Relaxed crystal structures

ThNi (Pnma), relaxed in r2SCAN:
{"group": "Pnma", "cell": {"a": 14.01, "b": 4.272, "c": 5.728}, "sites": [["Th", "4c", 0.0338, 0.25, 0.2474], ["Th", "4c", 0.2838, 0.25, 0.0503], ["Ni", "4c", 0.1044, 0.25, 0.7666], ["Ni", "4c", 0.3554, 0.25, 0.5412]]}
